Relaxed crystal structures

Sc3MgSb3Te (P4/mmm), relaxed in r2SCAN:
{"group": "P4/mmm", "cell": {"a": 4.161, "c": 11.894}, "sites": [["Mg", "1a", 0, 0, 0], ["Te", "1c", 0.5, 0.5, 0], ["Sb", "2g", 0, 0, 0.2508], ["Sc", "2h", 0.5, 0.5, 0.2546], ["Sc", "1b", 0, 0, 0.5], ["Sb", "1d", 0.5, 0.5, 0.5]]}

CaY4Sb4Te (I4/mmm), relaxed in r2SCAN:
{"group": "I4/mmm", "cell": {"a": 4.406, "c": 31.309}, "sites": [["Ca", "2a", 0, 0, 0], ["Te", "2b", 0, 0, 0.5], ["Sb", "4e", 0, 0, 0.1011], ["Y", "4e", 0, 0, 0.2003], ["Sb", "4e", 0, 0, 0.2995], ["Y", "4e", 0, 0, 0.3983]]}

CaY4Bi4Te (I4/mmm), relaxed in r2SCAN:
{"group": "I4/mmm", "cell": {"a": 4.473, "c": 31.71}, "sites": [["Ca", "2a", 0, 0, 0], ["Te", "2b", 0, 0, 0.5], ["Bi", "4e", 0, 0, 0.1006], ["Y", "4e", 0, 0, 0.2004], ["Bi", "4e", 0, 0, 0.3001], ["Y", "4e", 0, 0, 0.3996]]}

NaTl9Te6 (I4/m), relaxed in r2SCAN:
{"group": "I4/m", "cell": {"a": 8.819, "c": 13.356}, "sites": [["Na", "2a", 0, 0, 0], ["Tl", "2b", 0, 0, 0.5], ["Te", "4e", 0, 0, 0.2499], ["Te", "8h", 0.3401, 0.8372, 0], ["Tl", "16i", 0.1435, 0.652, 0.1558]]}

Tl9BiTe6 (I4/m), no spin, relaxed in r2SCAN:
{"group": "I4/m", "cell": {"a": 8.978, "c": 13.418}, "sites": [["Bi", "2a", 0, 0, 0], ["Tl", "2b", 0, 0, 0.5], ["Te", "4e", 0, 0, 0.2378], ["Te", "8h", 0.3237, 0.8471, 0], ["Tl", "16i", 0.1434, 0.6503, 0.158]]}

Tl9BiHTe6 (P1), no spin, relaxed in r2SCAN:
{"group": "P1", "cell": {"a": 8.978, "b": 9.248, "c": 9.307, "alpha": 59.81, "beta": 60.9, "gamma": 89.51}, "sites": [["Bi", "1a", 0.0109, 0.0118, -0.0206], ["Tl", "1a", 0.5052, 0.5011, 0], ["Te", "1a", 0.7569, 0.7764, 0.4824], ["Te", "1a", 0.2432, 0.239, 0.5217], ["Te", "1a", 0.3221, 0.8441, 0.0076], ["Te", "1a", 0.6802, 0.1529, -0.0018], ["Te", "1a", 0.163, 0.3297, -0.0023], ["Te", "1a", 0.8425, 0.6684, 0.008], ["Tl", "1a", 1.0168, 0.4674, 0.2997], ["Tl", "1a", 0.6923, 0.2206, 0.2994], ["Tl", "1a", 0.2015, 0.9911, 0.3124], ["Tl", "1a", 0.4923, 0.7, 0.3146], ["Tl", "1a", 0.295, 0.803, 0.6966], ["Tl", "1a", 0.0193, 0.5042, 0.694], ["Tl", "1a", 0.5047, 0.2851, 0.6931], ["Tl", "1a", 0.8021, 0.0099, 0.6977], ["H", "1a", 0.8148, 0.599, 0.4891]]}

CaNd4Sb4Te (I4/mmm), relaxed in r2SCAN:
{"group": "I4/mmm", "cell": {"a": 4.523, "c": 32.09}, "sites": [["Ca", "2a", 0, 0, 0], ["Te", "2b", 0, 0, 0.5], ["Sb", "4e", 0, 0, 0.0998], ["Nd", "4e", 0, 0, 0.1998], ["Sb", "4e", 0, 0, 0.2997], ["Nd", "4e", 0, 0, 0.399]]}

CaEr4Sb4Te (I4/mmm), relaxed in r2SCAN:
{"group": "I4/mmm", "cell": {"a": 4.362, "c": 30.998}, "sites": [["Ca", "2a", 0, 0, 0], ["Te", "2b", 0, 0, 0.5], ["Sb", "4e", 0, 0, 0.1016], ["Er", "4e", 0, 0, 0.2005], ["Sb", "4e", 0, 0, 0.2994], ["Er", "4e", 0, 0, 0.398]]}

Y4MgAs4Te (I4/mmm), relaxed in r2SCAN:
{"group": "I4/mmm", "cell": {"a": 4.123, "c": 29.522}, "sites": [["Mg", "2a", 0, 0, 0], ["Te", "2b", 0, 0, 0.5], ["As", "4e", 0, 0, 0.0999], ["Y", "4e", 0, 0, 0.1999], ["As", "4e", 0, 0, 0.2985], ["Y", "4e", 0, 0, 0.3955]]}

CaY4Sb4Te (I4/m), relaxed in r2SCAN:
{"group": "I4/m", "cell": {"a": 9.891, "c": 6.221}, "sites": [["Ca", "2a", 0, 0, 0], ["Te", "2b", 0, 0, 0.5], ["Y", "8h", 0.195, 0.3964, 0], ["Sb", "8h", 0.3036, 0.1033, 0]]}

CaY4Sb4Te (I4/mmm), relaxed in PBEsol:
{"group": "I4/mmm", "cell": {"a": 4.339, "c": 30.831}, "sites": [["Ca", "2a", 0, 0, 0], ["Te", "2b", 0, 0, 0.5], ["Sb", "4e", 0, 0, 0.101], ["Y", "4e", 0, 0, 0.2003], ["Sb", "4e", 0, 0, 0.2996], ["Y", "4e", 0, 0, 0.3986]]}

CaY4Sb4Te (P4/nmm), relaxed in r2SCAN:
{"group": "P4/nmm", "origin": 2, "cell": {"a": 4.408, "c": 31.284}, "sites": [["Ca", "2c", 0.25, 0.25, 0.0517], ["Sb", "2c", 0.25, 0.25, 0.1527], ["Y", "2c", 0.25, 0.25, 0.2521], ["Sb", "2c", 0.25, 0.25, 0.3511], ["Y", "2c", 0.25, 0.25, 0.4504], ["Sb", "2c", 0.25, 0.25, 0.5496], ["Y", "2c", 0.25, 0.25, 0.6487], ["Sb", "2c", 0.25, 0.25, 0.748], ["Y", "2c", 0.25, 0.25, 0.8469], ["Te", "2c", 0.25, 0.25, 0.9487]]}

CaY4Sb4Te (P63mc), relaxed in r2SCAN:
{"group": "P6_3mc", "cell": {"a": 4.409, "c": 36.413}, "sites": [["Te", "2b", "1/3", "2/3", 0], ["Ca", "2b", "1/3", "2/3", 0.5589], ["Sb", "2a", 0, 0, 0.107], ["Y", "2b", "1/3", "2/3", 0.1545], ["Sb", "2b", "1/3", "2/3", 0.7052], ["Y", "2a", 0, 0, 0.2531], ["Sb", "2b", "1/3", "2/3", 0.3033], ["Y", "2b", "1/3", "2/3", 0.8511], ["Sb", "2a", 0, 0, 0.4015], ["Y", "2b", "1/3", "2/3", 0.4489]]}
